Relaxed point defects in Co3Pt5 (Cmmm)

Each is one defect in a periodic cell, named by the atoms that it adds and removes. Nearby atoms may have rearranged, and its site needn't be the most stable one. Unless it was free, the lattice is the bulk crystal's, which may come from another functional.

One interstitial Co atom (Co25Pt40, net moment 69.5 μB), relaxed in r2SCAN with the lattice free:
65
Lattice="-7.745 0 -7.5911 7.745 0 -7.5911 0 -7.7355 7.5911" pbc="T T T"
Pt -1.84 -0.053 -13.282
Pt 1.846 -0.018 -13.282
Co 0.003 -0.035 -11.396
Co 0.03 -1.944 -9.527
Pt 1.846 -0.053 -9.511
Pt -1.84 -0.018 -9.511
Pt -1.67 -5.904 -7.601
Pt 0.085 -3.903 -7.601
Co -3.87 -2.848 -7.601
Pt 1.997 -1.957 -7.601
Pt 5.754 -1.957 -7.601
Pt -1.67 -1.902 -7.601
Pt -3.87 -0.137 -7.601
Co 0.003 -0.035 -7.601
Pt -5.655 -3.903 -5.772
Pt -2.084 -3.903 -5.772
Co 0.03 -5.863 -5.675
Pt 2.057 -3.903 -5.695
Pt 5.693 -3.903 -5.695
Co 3.875 -1.985 -5.696
Co 0.03 -1.944 -5.675
Co 7.721 -1.944 -5.675
Pt 1.846 -0.053 -5.691
Pt -1.84 -0.018 -5.691
Co -3.87 -5.862 -5.498
Co -3.87 -1.944 -5.498
Pt -1.918 -5.825 -3.819
Pt 1.923 -5.825 -3.792
Co -3.87 -3.903 -3.827
Pt 0.003 -3.903 -3.805
Co 3.875 -3.903 -3.784
Pt -5.822 -1.981 -3.819
Pt -1.918 -1.981 -3.819
Pt 1.923 -1.981 -3.792
Pt 5.827 -1.981 -3.792
Pt -3.87 -0.035 -3.805
Co 0.003 -0.035 -3.805
Pt 3.875 -0.035 -3.805
Co 3.875 -5.862 -2.113
Co 3.875 -1.944 -2.113
Co -0.024 -5.863 -1.936
Co -3.87 -5.822 -1.914
Pt -5.688 -3.903 -1.915
Pt -2.052 -3.903 -1.915
Co -3.87 -1.985 -1.914
Co -0.024 -1.944 -1.936
Pt -1.84 -0.053 -1.92
Pt 1.846 -0.018 -1.92
Pt 2.09 -3.903 -1.839
Pt 5.661 -3.903 -1.839
Pt 3.875 -7.67 -0.01
Pt 1.675 -5.904 -0.01
Pt -5.748 -5.85 -0.01
Pt -1.991 -5.85 -0.01
Co 3.875 -4.959 -0.01
Co -3.87 -3.903 -0.01
Pt -0.079 -3.903 -0.01
Pt 1.675 -1.902 -0.01
Co 0.003 -0.035 -0.01
Co -0.024 -5.863 1.916
Co -3.87 -5.822 1.895
Pt -1.918 -5.825 3.799
Pt 1.923 -5.825 3.773
Pt 0.003 -3.903 3.786
Co 0.03 -5.863 5.655
